Relaxed structures from a DFT study of SiH2I2 adsorbed on Si-terminated CoSi2(111) precovered with 16.1 Si per nm²

They can include metastable forms and reference structures, such as a clean host or a free molecule. Learned potentials proposed many of the starting structures, and made any amorphous part.

A slab (Co36H2I2Si91), relaxed in rev-vdW-DF2 with the first 54 atoms held:
131
Lattice="11.3475 0 0 -5.6737 9.8272 0 0 0 32.5" pbc="T T F"
Si 0 2.184 6
Si 3.783 2.184 6
Si 7.565 2.184 6
Si -1.891 5.46 6
Si 1.891 5.46 6
Si 5.674 5.46 6
Si -3.782 8.735 6
Si 0 8.735 6
Si 3.783 8.735 6
Co 1.891 1.092 6.772
Co 5.674 1.092 6.772
Co 9.456 1.092 6.772
Co 0 4.368 6.772
Co 3.783 4.368 6.772
Co 7.565 4.368 6.772
Co -1.891 7.643 6.772
Co 1.891 7.643 6.772
Co 5.674 7.643 6.772
Si 0 0 7.544
Si 3.783 0 7.544
Si 7.565 0 7.544
Si -1.891 3.276 7.544
Si 1.891 3.276 7.544
Si 5.674 3.276 7.544
Si -3.783 6.552 7.544
Si 0 6.552 7.544
Si 3.783 6.552 7.544
Si 1.891 1.092 9.088
Si 5.674 1.092 9.088
Si 9.456 1.092 9.088
Si 0 4.368 9.088
Si 3.783 4.368 9.088
Si 7.565 4.368 9.088
Si -1.891 7.643 9.088
Si 1.891 7.643 9.088
Si 5.674 7.643 9.088
Co 0 0 9.861
Co 3.783 0 9.861
Co 7.565 0 9.861
Co -1.891 3.276 9.861
Co 1.891 3.276 9.861
Co 5.674 3.276 9.861
Co -3.783 6.552 9.861
Co 0 6.552 9.861
Co 3.783 6.552 9.861
Si 0 2.184 10.633
Si 3.783 2.184 10.633
Si 7.565 2.184 10.633
Si -1.891 5.46 10.633
Si 1.891 5.46 10.633
Si 5.674 5.46 10.633
Si -3.782 8.735 10.633
Si 0 8.735 10.633
Si 3.783 8.735 10.633
Si -1.858 3.257 12.181
Si 1.925 3.254 12.184
Si 5.709 3.255 12.183
Si -3.747 6.531 12.183
Si 0.032 6.531 12.182
Si 3.818 6.531 12.184
Si -5.638 9.808 12.184
Si -1.856 9.807 12.184
Si 1.925 9.809 12.182
Co 3.812 2.166 12.948
Co 1.919 5.442 12.943
Co 5.703 5.442 12.948
Co -3.752 8.719 12.948
Co 0.028 8.719 12.948
Co 3.812 8.72 12.943
Co 0.029 2.167 12.95
Co 7.593 2.168 12.954
Co -1.863 5.443 12.954
Si 1.914 1.079 13.712
Si 5.696 1.079 13.714
Si 9.478 1.079 13.709
Si 0.022 4.355 13.709
Si 3.805 4.354 13.707
Si 7.587 4.355 13.714
Si -1.869 7.63 13.714
Si 1.914 7.63 13.703
Si 5.697 7.631 13.707
Si 1.92 5.442 15.243
Si 5.702 5.443 15.249
Si 0.028 8.719 15.249
Si 3.812 8.719 15.243
Si 0.029 2.167 15.252
Si 3.811 2.166 15.25
Si 7.593 2.168 15.257
Si -1.863 5.443 15.257
Si -3.753 8.719 15.25
Co 3.806 4.353 16.046
Co 1.922 7.626 16.039
Co 5.698 7.63 16.046
Co 1.919 1.076 16.055
Co 5.698 1.075 16.059
Co 9.484 1.071 16.053
Co 0.031 4.354 16.052
Co 7.588 4.354 16.058
Co -1.864 7.63 16.059
Si -1.866 3.261 16.767
Si 1.916 3.261 16.778
Si 5.692 3.263 16.774
Si -3.762 6.542 16.774
Si 0.027 6.54 16.768
Si 3.807 6.537 16.768
Si -5.648 9.813 16.778
Si -1.869 9.814 16.785
Si 1.914 9.809 16.768
Si 1.921 1.075 18.38
Si 5.702 1.07 18.383
Si 9.488 1.064 18.376
Si 0.04 4.354 18.376
Si 3.805 4.354 18.369
Si 7.59 4.353 18.383
Si -1.858 7.629 18.383
Si 1.931 7.62 18.36
Si 5.696 7.63 18.369
Si -1.856 3.255 19.372
Si 1.924 3.258 19.422
Si 5.691 3.26 19.396
Si -3.76 6.544 19.397
Si 0.043 6.541 19.397
Si 3.813 6.534 19.418
Si -5.642 9.807 19.422
Si -1.864 9.812 19.426
Si 1.921 9.795 19.397
H 6.489 4.992 22.156
I 7.627 1.982 22.577
I -1.682 5.503 22.579
Si 7.518 4.396 23.052
H 7.198 4.581 24.491

A slab (Co36H2I2Si91), relaxed in rev-vdW-DF2 with the first 54 atoms held:
131
Lattice="11.3475 0 0 -5.6737 9.8272 0 0 0 32.5" pbc="T T F"
Si 0 2.184 6
Si 3.783 2.184 6
Si 7.565 2.184 6
Si -1.891 5.46 6
Si 1.891 5.46 6
Si 5.674 5.46 6
Si -3.782 8.735 6
Si 0 8.735 6
Si 3.783 8.735 6
Co 1.891 1.092 6.772
Co 5.674 1.092 6.772
Co 9.456 1.092 6.772
Co 0 4.368 6.772
Co 3.783 4.368 6.772
Co 7.565 4.368 6.772
Co -1.891 7.643 6.772
Co 1.891 7.643 6.772
Co 5.674 7.643 6.772
Si 0 0 7.544
Si 3.783 0 7.544
Si 7.565 0 7.544
Si -1.891 3.276 7.544
Si 1.891 3.276 7.544
Si 5.674 3.276 7.544
Si -3.783 6.552 7.544
Si 0 6.552 7.544
Si 3.783 6.552 7.544
Si 1.891 1.092 9.088
Si 5.674 1.092 9.088
Si 9.456 1.092 9.088
Si 0 4.368 9.088
Si 3.783 4.368 9.088
Si 7.565 4.368 9.088
Si -1.891 7.643 9.088
Si 1.891 7.643 9.088
Si 5.674 7.643 9.088
Co 0 0 9.861
Co 3.783 0 9.861
Co 7.565 0 9.861
Co -1.891 3.276 9.861
Co 1.891 3.276 9.861
Co 5.674 3.276 9.861
Co -3.783 6.552 9.861
Co 0 6.552 9.861
Co 3.783 6.552 9.861
Si 0 2.184 10.633
Si 3.783 2.184 10.633
Si 7.565 2.184 10.633
Si -1.891 5.46 10.633
Si 1.891 5.46 10.633
Si 5.674 5.46 10.633
Si -3.782 8.735 10.633
Si 0 8.735 10.633
Si 3.783 8.735 10.633
Si -1.857 3.256 12.183
Si 1.927 3.256 12.184
Si 5.709 3.257 12.183
Si -3.748 6.532 12.181
Si 0.034 6.531 12.184
Si 3.819 6.531 12.183
Si -5.639 9.807 12.183
Si -1.857 9.806 12.184
Si 1.927 9.808 12.184
Co 0.03 2.167 12.947
Co 3.812 2.166 12.946
Co 7.594 2.168 12.949
Co -1.863 5.442 12.95
Co 1.92 5.443 12.946
Co 0.029 8.718 12.945
Co 3.812 8.718 12.949
Co 5.704 5.444 12.952
Co -3.754 8.718 12.95
Si 1.914 1.079 13.71
Si 5.697 1.079 13.708
Si 9.479 1.079 13.709
Si 0.022 4.355 13.71
Si 3.805 4.355 13.707
Si 7.588 4.355 13.713
Si -1.869 7.63 13.71
Si 1.914 7.631 13.708
Si 5.696 7.631 13.713
Si 0.029 2.167 15.248
Si 3.812 2.166 15.247
Si 1.92 5.444 15.247
Si 0.028 8.718 15.247
Si 7.593 2.166 15.251
Si -1.862 5.443 15.252
Si 5.703 5.443 15.255
Si -3.753 8.719 15.253
Si 3.811 8.718 15.251
Co 5.7 1.073 16.049
Co 9.483 1.076 16.049
Co 3.806 4.35 16.044
Co 1.916 7.629 16.049
Co 1.919 1.078 16.051
Co 7.593 4.349 16.058
Co 0.029 4.352 16.051
Co -1.862 7.629 16.05
Co 5.7 7.63 16.058
Si -1.864 3.261 16.775
Si 1.915 3.262 16.776
Si 5.695 3.26 16.772
Si -3.757 6.538 16.776
Si 0.024 6.537 16.777
Si 3.804 6.536 16.772
Si -5.649 9.817 16.775
Si -1.868 9.814 16.777
Si 1.915 9.814 16.776
Si 1.925 1.079 18.375
Si 5.703 1.069 18.374
Si 9.482 1.074 18.372
Si 7.597 4.348 18.38
Si 0.035 4.353 18.375
Si 3.809 4.35 18.367
Si -1.857 7.63 18.375
Si 1.914 7.631 18.374
Si 5.701 7.631 18.381
Si -1.855 3.256 19.405
Si 1.923 3.262 19.42
Si 5.699 3.255 19.394
Si -3.751 6.537 19.393
Si 0.029 6.536 19.418
Si 3.804 6.535 19.394
Si -5.644 9.819 19.405
Si -1.863 9.811 19.418
Si 1.92 9.811 19.419
H 4.503 4.754 22.065
I 7.643 4.223 22.675
I 5.608 7.74 22.674
Si 5.47 5.313 23.05
H 5.057 5.075 24.457

A slab (Co36H2I2Si91), relaxed in rev-vdW-DF2 with the first 54 atoms held:
131
Lattice="11.3475 0 0 -5.6737 9.8272 0 0 0 32.5" pbc="T T F"
Si 0 2.184 6
Si 3.783 2.184 6
Si 7.565 2.184 6
Si -1.891 5.46 6
Si 1.891 5.46 6
Si 5.674 5.46 6
Si -3.782 8.735 6
Si 0 8.735 6
Si 3.783 8.735 6
Co 1.891 1.092 6.772
Co 5.674 1.092 6.772
Co 9.456 1.092 6.772
Co 0 4.368 6.772
Co 3.783 4.368 6.772
Co 7.565 4.368 6.772
Co -1.891 7.643 6.772
Co 1.891 7.643 6.772
Co 5.674 7.643 6.772
Si 0 0 7.544
Si 3.783 0 7.544
Si 7.565 0 7.544
Si -1.891 3.276 7.544
Si 1.891 3.276 7.544
Si 5.674 3.276 7.544
Si -3.783 6.552 7.544
Si 0 6.552 7.544
Si 3.783 6.552 7.544
Si 1.891 1.092 9.088
Si 5.674 1.092 9.088
Si 9.456 1.092 9.088
Si 0 4.368 9.088
Si 3.783 4.368 9.088
Si 7.565 4.368 9.088
Si -1.891 7.643 9.088
Si 1.891 7.643 9.088
Si 5.674 7.643 9.088
Co 0 0 9.861
Co 3.783 0 9.861
Co 7.565 0 9.861
Co -1.891 3.276 9.861
Co 1.891 3.276 9.861
Co 5.674 3.276 9.861
Co -3.783 6.552 9.861
Co 0 6.552 9.861
Co 3.783 6.552 9.861
Si 0 2.184 10.633
Si 3.783 2.184 10.633
Si 7.565 2.184 10.633
Si -1.891 5.46 10.633
Si 1.891 5.46 10.633
Si 5.674 5.46 10.633
Si -3.782 8.735 10.633
Si 0 8.735 10.633
Si 3.783 8.735 10.633
Si -1.856 3.255 12.183
Si 1.925 3.255 12.184
Si 5.71 3.255 12.184
Si -3.748 6.532 12.184
Si 0.035 6.531 12.184
Si 3.817 6.532 12.183
Si -5.64 9.808 12.18
Si -1.857 9.807 12.184
Si 1.927 9.807 12.183
Co 3.813 2.167 12.945
Co 7.595 2.167 12.948
Co -1.862 5.443 12.948
Co 1.92 5.443 12.947
Co 5.703 5.441 12.945
Co -3.753 8.719 12.949
Co 0.029 8.718 12.947
Co 0.029 2.168 12.952
Co 3.811 8.719 12.951
Si 1.914 1.079 13.707
Si 5.697 1.079 13.71
Si 9.479 1.079 13.713
Si 0.023 4.355 13.712
Si 3.805 4.354 13.709
Si 7.588 4.355 13.71
Si -1.869 7.63 13.711
Si 1.913 7.63 13.711
Si 5.696 7.63 13.706
Si 3.815 2.169 15.247
Si -1.862 5.443 15.25
Si 1.919 5.443 15.25
Si 5.702 5.438 15.246
Si 0.029 8.719 15.25
Si 0.029 2.168 15.254
Si 7.593 2.168 15.251
Si -3.753 8.718 15.25
Si 3.81 8.718 15.253
Co 1.926 1.08 16.047
Co 5.701 7.619 16.044
Co 5.702 1.077 16.051
Co 9.48 1.079 16.058
Co 0.027 4.354 16.054
Co 3.809 4.351 16.051
Co 7.592 4.353 16.052
Co -1.864 7.627 16.053
Co 1.916 7.627 16.052
Si -5.646 9.81 16.749
Si -1.868 3.266 16.78
Si 1.914 3.264 16.778
Si 5.697 3.263 16.779
Si -3.758 6.538 16.776
Si 0.023 6.538 16.78
Si 3.804 6.537 16.774
Si -1.865 9.813 16.776
Si 1.913 9.812 16.781
Si 1.934 1.086 18.37
Si 5.702 1.078 18.377
Si 9.467 1.087 18.38
Si 0.028 4.353 18.379
Si 3.81 4.352 18.376
Si 7.589 4.355 18.377
Si -1.864 7.629 18.377
Si 1.918 7.631 18.377
Si 5.701 7.616 18.363
Si -5.648 9.819 19.332
Si -1.868 3.269 19.417
Si 1.92 3.264 19.419
Si 5.7 3.262 19.418
Si -3.756 6.537 19.417
Si 0.026 6.539 19.416
Si 3.807 6.536 19.409
Si -1.861 9.813 19.416
Si 1.913 9.812 19.42
H 5.397 7.802 21.63
H -4.02 9.328 21.959
Si 6.04 8.82 22.508
I 10.157 0.9 22.736
I 6.486 7.767 24.68

A slab (Co36H2I2Si91), relaxed in rev-vdW-DF2 with the first 54 atoms held:
131
Lattice="11.3475 0 0 -5.6737 9.8272 0 0 0 32.5" pbc="T T F"
Si 0 2.184 6
Si 3.783 2.184 6
Si 7.565 2.184 6
Si -1.891 5.46 6
Si 1.891 5.46 6
Si 5.674 5.46 6
Si -3.782 8.735 6
Si 0 8.735 6
Si 3.783 8.735 6
Co 1.891 1.092 6.772
Co 5.674 1.092 6.772
Co 9.456 1.092 6.772
Co 0 4.368 6.772
Co 3.783 4.368 6.772
Co 7.565 4.368 6.772
Co -1.891 7.643 6.772
Co 1.891 7.643 6.772
Co 5.674 7.643 6.772
Si 0 0 7.544
Si 3.783 0 7.544
Si 7.565 0 7.544
Si -1.891 3.276 7.544
Si 1.891 3.276 7.544
Si 5.674 3.276 7.544
Si -3.783 6.552 7.544
Si 0 6.552 7.544
Si 3.783 6.552 7.544
Si 1.891 1.092 9.088
Si 5.674 1.092 9.088
Si 9.456 1.092 9.088
Si 0 4.368 9.088
Si 3.783 4.368 9.088
Si 7.565 4.368 9.088
Si -1.891 7.643 9.088
Si 1.891 7.643 9.088
Si 5.674 7.643 9.088
Co 0 0 9.861
Co 3.783 0 9.861
Co 7.565 0 9.861
Co -1.891 3.276 9.861
Co 1.891 3.276 9.861
Co 5.674 3.276 9.861
Co -3.783 6.552 9.861
Co 0 6.552 9.861
Co 3.783 6.552 9.861
Si 0 2.184 10.633
Si 3.783 2.184 10.633
Si 7.565 2.184 10.633
Si -1.891 5.46 10.633
Si 1.891 5.46 10.633
Si 5.674 5.46 10.633
Si -3.782 8.735 10.633
Si 0 8.735 10.633
Si 3.783 8.735 10.633
Si -1.857 3.255 12.184
Si 1.927 3.256 12.184
Si 5.709 3.255 12.183
Si -3.747 6.531 12.184
Si 0.036 6.533 12.183
Si 3.817 6.532 12.183
Si -5.64 9.806 12.184
Si -1.855 9.807 12.183
Si 1.926 9.807 12.181
Co 0.029 2.167 12.945
Co 3.812 2.167 12.949
Co -1.862 5.442 12.946
Co 1.92 5.444 12.949
Co 5.703 5.443 12.947
Co -3.753 8.719 12.946
Co 7.593 2.167 12.95
Co 0.03 8.72 12.952
Co 3.811 8.718 12.95
Si 1.914 1.079 13.708
Si 5.696 1.079 13.713
Si 9.478 1.079 13.71
Si 0.023 4.354 13.708
Si 3.805 4.355 13.709
Si 7.588 4.355 13.71
Si -1.868 7.63 13.707
Si 1.914 7.631 13.713
Si 5.696 7.631 13.71
Si 0.029 2.167 15.247
Si -1.861 5.442 15.247
Si 5.703 5.443 15.248
Si -3.754 8.72 15.247
Si 3.811 2.167 15.251
Si 7.594 2.167 15.253
Si 1.919 5.442 15.251
Si 0.03 8.719 15.255
Si 3.811 8.719 15.253
Co 1.916 1.078 16.049
Co 0.027 4.349 16.049
Co 3.809 4.352 16.049
Co -1.867 7.626 16.044
Co 5.699 1.079 16.058
Co 9.486 1.078 16.05
Co 7.593 4.354 16.051
Co 1.92 7.625 16.058
Co 5.703 7.628 16.051
Si -1.868 3.262 16.777
Si 1.916 3.262 16.775
Si 5.699 3.265 16.774
Si -3.758 6.538 16.775
Si 0.021 6.536 16.772
Si 3.81 6.537 16.774
Si -5.65 9.812 16.777
Si -1.87 9.812 16.773
Si 1.916 9.814 16.776
Si 1.913 1.079 18.374
Si 5.7 1.079 18.381
Si 9.489 1.077 18.375
Si 0.028 4.344 18.374
Si 3.807 4.348 18.372
Si 7.598 4.354 18.375
Si -1.866 7.625 18.368
Si 1.923 7.622 18.381
Si 5.708 7.628 18.375
Si -1.863 3.259 19.418
Si 1.919 3.259 19.419
Si 5.702 3.267 19.405
Si -3.752 6.537 19.42
Si 0.024 6.529 19.395
Si 3.818 6.531 19.405
Si -5.646 9.81 19.418
Si -1.871 9.81 19.395
Si 1.922 9.812 19.392
H -1.161 8.04 22.076
I 5.627 1.198 22.67
I 1.981 7.504 22.669
Si -0.188 8.6 23.054
H -0.592 8.366 24.465

A slab (Co36H2I2Si91), relaxed in rev-vdW-DF2 with the first 54 atoms held:
131
Lattice="11.3475 0 0 -5.6737 9.8272 0 0 0 32.5" pbc="T T F"
Si 0 2.184 6
Si 3.783 2.184 6
Si 7.565 2.184 6
Si -1.891 5.46 6
Si 1.891 5.46 6
Si 5.674 5.46 6
Si -3.782 8.735 6
Si 0 8.735 6
Si 3.783 8.735 6
Co 1.891 1.092 6.772
Co 5.674 1.092 6.772
Co 9.456 1.092 6.772
Co 0 4.368 6.772
Co 3.783 4.368 6.772
Co 7.565 4.368 6.772
Co -1.891 7.643 6.772
Co 1.891 7.643 6.772
Co 5.674 7.643 6.772
Si 0 0 7.544
Si 3.783 0 7.544
Si 7.565 0 7.544
Si -1.891 3.276 7.544
Si 1.891 3.276 7.544
Si 5.674 3.276 7.544
Si -3.783 6.552 7.544
Si 0 6.552 7.544
Si 3.783 6.552 7.544
Si 1.891 1.092 9.088
Si 5.674 1.092 9.088
Si 9.456 1.092 9.088
Si 0 4.368 9.088
Si 3.783 4.368 9.088
Si 7.565 4.368 9.088
Si -1.891 7.643 9.088
Si 1.891 7.643 9.088
Si 5.674 7.643 9.088
Co 0 0 9.861
Co 3.783 0 9.861
Co 7.565 0 9.861
Co -1.891 3.276 9.861
Co 1.891 3.276 9.861
Co 5.674 3.276 9.861
Co -3.783 6.552 9.861
Co 0 6.552 9.861
Co 3.783 6.552 9.861
Si 0 2.184 10.633
Si 3.783 2.184 10.633
Si 7.565 2.184 10.633
Si -1.891 5.46 10.633
Si 1.891 5.46 10.633
Si 5.674 5.46 10.633
Si -3.782 8.735 10.633
Si 0 8.735 10.633
Si 3.783 8.735 10.633
Si -1.856 3.256 12.184
Si 1.926 3.256 12.184
Si 5.708 3.257 12.183
Si -3.748 6.532 12.18
Si 0.035 6.531 12.184
Si 3.818 6.532 12.183
Si -5.638 9.807 12.183
Si -1.857 9.807 12.184
Si 1.928 9.806 12.184
Co 0.03 2.167 12.948
Co 3.812 2.167 12.948
Co 7.594 2.166 12.945
Co -1.862 5.443 12.949
Co 1.921 5.443 12.948
Co 0.031 8.719 12.945
Co 3.813 8.719 12.948
Co 5.702 5.444 12.951
Co -3.754 8.719 12.952
Si 1.914 1.079 13.712
Si 5.696 1.079 13.709
Si 9.479 1.079 13.71
Si 0.023 4.355 13.711
Si 3.805 4.355 13.711
Si 7.587 4.354 13.705
Si -1.868 7.631 13.707
Si 1.915 7.63 13.71
Si 5.696 7.631 13.713
Si 0.03 2.167 15.25
Si 3.811 2.168 15.25
Si 7.593 2.162 15.246
Si 1.921 5.443 15.25
Si 0.033 8.72 15.247
Si -1.861 5.443 15.25
Si 5.702 5.443 15.253
Si -3.753 8.72 15.254
Si 3.811 8.72 15.251
Co 7.593 4.343 16.043
Co -1.856 7.631 16.047
Co 1.918 1.078 16.054
Co 5.7 1.076 16.051
Co 9.483 1.078 16.052
Co 0.027 4.352 16.053
Co 3.808 4.352 16.052
Co 1.92 7.628 16.052
Co 5.698 7.631 16.058
Si -3.755 6.534 16.748
Si -1.866 3.262 16.775
Si 1.915 3.263 16.78
Si 5.696 3.261 16.774
Si 0.027 6.537 16.776
Si 3.805 6.536 16.782
Si -5.65 9.817 16.78
Si -1.868 9.815 16.778
Si 1.915 9.814 16.779
Si 1.92 1.078 18.38
Si 5.702 1.077 18.377
Si 9.481 1.079 18.377
Si 7.593 4.34 18.363
Si 0.028 4.354 18.377
Si 3.81 4.356 18.377
Si -1.848 7.638 18.37
Si 1.92 7.63 18.377
Si 5.685 7.64 18.38
Si -3.757 6.543 19.329
Si -1.864 3.261 19.416
Si 1.918 3.264 19.416
Si 5.7 3.261 19.411
Si 0.031 6.538 19.415
Si 3.804 6.537 19.421
Si -5.65 9.821 19.417
Si -1.862 9.817 19.419
Si 1.918 9.814 19.418
H 7.313 4.552 21.642
H -2.088 6.071 21.926
Si 7.976 5.577 22.498
I 6.439 7.498 22.735
I 8.45 4.543 24.675
